Relaxed structures: Fm-3m Au(111) on Immm Na2PtO2(001)

10 cells of Au(111) on 5 of Na2PtO2(001), with [21-3] along [2-10]; the film is strained by +2.1% and −4.8% in the plane and +1.8% along its normal. The learned potential PET-MAD placed the film on the substrate, for up to three pairs of terminations. DFT then relaxed up to 6 Å on each side of the interface, with the rest of the substrate held and the rest of the film rigid, and the same atoms of each slab alone.

The interface (Au50Na40O40Pt20), relaxed in r2SCAN+rVV10:
150
Lattice="-6.2719 4.5388 0 -3.1359 -9.0776 0 0 0 43.2" pbc="T T F"
Na -3.137 -9.068 6.691
Na -6.273 -4.529 6.691
Na -3.137 -4.529 6.691
Na -6.273 0.01 6.691
Na -3.137 0.01 6.691
O -6.267 -6.799 6.862
O -3.131 -6.799 6.862
O -6.267 -2.261 6.862
O -3.131 -2.26 6.862
O -6.267 2.278 6.862
Pt -4.7 -6.809 8.162
Pt -7.836 -2.27 8.162
Pt -4.7 -2.27 8.162
Pt -1.564 -2.27 8.162
Pt -4.7 2.269 8.162
O -6.267 -6.806 9.494
O -3.131 -6.806 9.494
O -6.267 -2.268 9.494
O -3.131 -2.268 9.494
O -6.267 2.271 9.494
Na -6.275 -4.538 9.879
Na -3.139 -4.538 9.879
Na -6.275 0.001 9.879
Na -3.139 0.001 9.879
Na -0.003 0.001 9.879
Na -4.698 -6.809 11.227
Na -7.834 -2.27 11.227
Na -4.698 -2.27 11.227
Na -1.562 -2.27 11.227
Na -4.698 2.269 11.227
O -7.84 -4.539 11.582
O -4.704 -4.539 11.582
O -1.568 -4.539 11.582
O -4.704 0 11.582
O -1.568 0 11.582
Pt -6.272 -4.539 12.907
Pt -3.136 -4.539 12.907
Pt -6.272 0 12.907
Pt -3.136 0 12.907
Pt 0 0 12.907
O -7.84 -4.539 14.231
O -4.704 -4.539 14.231
O -1.568 -4.539 14.231
O -4.704 0 14.231
O -1.568 0 14.231
Na -4.704 -6.808 14.552
Na -7.84 -2.269 14.552
Na -4.704 -2.269 14.552
Na -1.568 -2.269 14.552
Na -4.704 2.269 14.552
Na -6.272 -4.539 15.936
Na -3.136 -4.539 15.936
Na -6.272 0 15.936
Na -3.136 0 15.936
Na 0 0 15.936
O -3.136 -6.808 16.258
O -6.272 -2.269 16.258
O -3.136 -2.269 16.258
O -6.272 2.269 16.258
O -3.136 2.269 16.258
Pt -4.704 -6.808 17.582
Pt -7.84 -2.269 17.582
Pt -4.704 -2.269 17.582
Pt -1.568 -2.269 17.582
Pt -4.704 2.269 17.582
O -3.136 -6.808 18.897
O -6.271 -2.268 18.897
O -3.136 -2.268 18.898
O -6.272 2.271 18.898
O -3.136 2.27 18.898
Na -9.405 -4.539 19.221
Na -6.268 -4.538 19.219
Na -3.132 -4.537 19.219
Na -6.267 0.003 19.221
Na -3.132 0.001 19.222
Na -4.702 -6.807 20.631
Na -7.839 -2.267 20.621
Na -4.703 -2.266 20.629
Na -1.568 -2.269 20.635
Na -4.702 2.273 20.636
O -7.835 -4.536 20.932
O -4.7 -4.537 20.928
O -7.836 -0.001 20.931
O -4.7 0.004 20.934
O -1.564 -0.001 20.934
Pt -9.402 -4.533 22.246
Pt -6.266 -4.529 22.243
Pt -3.134 -4.525 22.243
Pt -6.269 0.018 22.245
Pt -3.132 0.012 22.248
O -7.83 -4.525 23.508
O -4.699 -4.516 23.504
O -1.569 -4.506 23.507
O -4.705 0.041 23.508
O -1.56 0.009 23.508
Na -4.747 -6.81 24.03
Na -7.842 -2.249 23.965
Na -4.658 -2.222 24.018
Na -1.536 -2.248 24.069
Na -4.72 2.295 24.071
Au -3.73 -8.546 26.686
Au -7.183 -4.916 26.685
Au -2.159 -4.003 26.694
Au -2.806 -1.284 26.718
Au -5.608 -0.37 26.675
Au -3.397 1.446 26.726
Au -6.239 2.35 26.745
Au -4.339 -5.815 26.775
Au -4.996 -3.104 26.788
Au -7.798 -2.188 26.826
Au -4.912 -7.44 29.19
Au -2.722 -5.608 29.208
Au -5.555 -4.712 29.19
Au -8.37 -3.813 29.183
Au -3.337 -2.895 29.189
Au -6.161 -1.978 29.211
Au -1.156 -1.075 29.182
Au -3.976 -0.167 29.173
Au -6.793 0.734 29.171
Au -4.602 2.551 29.187
Au -3.28 -7.231 31.582
Au -6.103 -6.323 31.582
Au -3.908 -4.508 31.582
Au -6.73 -3.6 31.582
Au -1.712 -2.692 31.582
Au -4.535 -1.784 31.582
Au -7.357 -0.877 31.582
Au -2.34 0.031 31.582
Au -5.162 0.939 31.582
Au -5.789 3.662 31.582
Au -4.434 -6.029 33.999
Au -7.256 -5.121 33.999
Au -2.239 -4.213 33.999
Au -5.061 -3.305 33.999
Au -7.883 -2.398 33.999
Au -2.866 -1.49 33.999
Au -5.688 -0.582 33.999
Au -0.671 0.326 33.999
Au -3.493 1.233 33.999
Au -6.315 2.141 33.999
Au -4.963 -7.551 36.481
Au -2.768 -5.736 36.481
Au -5.59 -4.828 36.481
Au -8.413 -3.92 36.481
Au -3.395 -3.012 36.481
Au -6.218 -2.105 36.481
Au -1.2 -1.197 36.481
Au -4.022 -0.289 36.481
Au -6.845 0.619 36.481
Au -4.65 2.434 36.481

The strained slab of Fm-3m Au(111) alone (Au50), relaxed in r2SCAN+rVV10:
50
Lattice="-6.2719 4.5388 0 -3.1359 -9.0776 0 0 0 23.04" pbc="T T F"
Au -3.726 -8.537 6.669
Au -4.353 -5.814 6.669
Au -7.175 -4.906 6.67
Au -2.158 -3.999 6.669
Au -4.98 -3.09 6.669
Au -7.803 -2.183 6.669
Au -2.785 -1.275 6.67
Au -5.608 -0.367 6.67
Au -3.413 1.448 6.67
Au -6.235 2.356 6.669
Au -4.902 -7.378 9.122
Au -2.707 -5.563 9.122
Au -5.529 -4.655 9.121
Au -8.352 -3.747 9.122
Au -3.334 -2.84 9.121
Au -6.157 -1.932 9.122
Au -1.139 -1.024 9.122
Au -3.962 -0.117 9.121
Au -6.784 0.791 9.122
Au -4.589 2.607 9.122
Au -3.254 -7.141 11.521
Au -6.076 -6.234 11.521
Au -3.881 -4.418 11.521
Au -6.703 -3.51 11.521
Au -1.686 -2.603 11.521
Au -4.508 -1.695 11.521
Au -7.33 -0.787 11.521
Au -2.313 0.121 11.521
Au -5.135 1.028 11.521
Au -5.762 3.752 11.521
Au -4.407 -5.939 13.938
Au -7.23 -5.031 13.938
Au -2.212 -4.123 13.938
Au -5.034 -3.216 13.938
Au -7.857 -2.308 13.938
Au -2.839 -1.4 13.938
Au -5.662 -0.492 13.938
Au -0.644 0.415 13.938
Au -3.466 1.323 13.938
Au -6.289 2.231 13.938
Au -4.936 -7.462 16.42
Au -2.741 -5.646 16.42
Au -5.564 -4.738 16.42
Au -8.386 -3.83 16.42
Au -3.368 -2.923 16.42
Au -6.191 -2.015 16.42
Au -1.173 -1.107 16.42
Au -3.996 -0.199 16.42
Au -6.818 0.708 16.42
Au -4.623 2.524 16.42
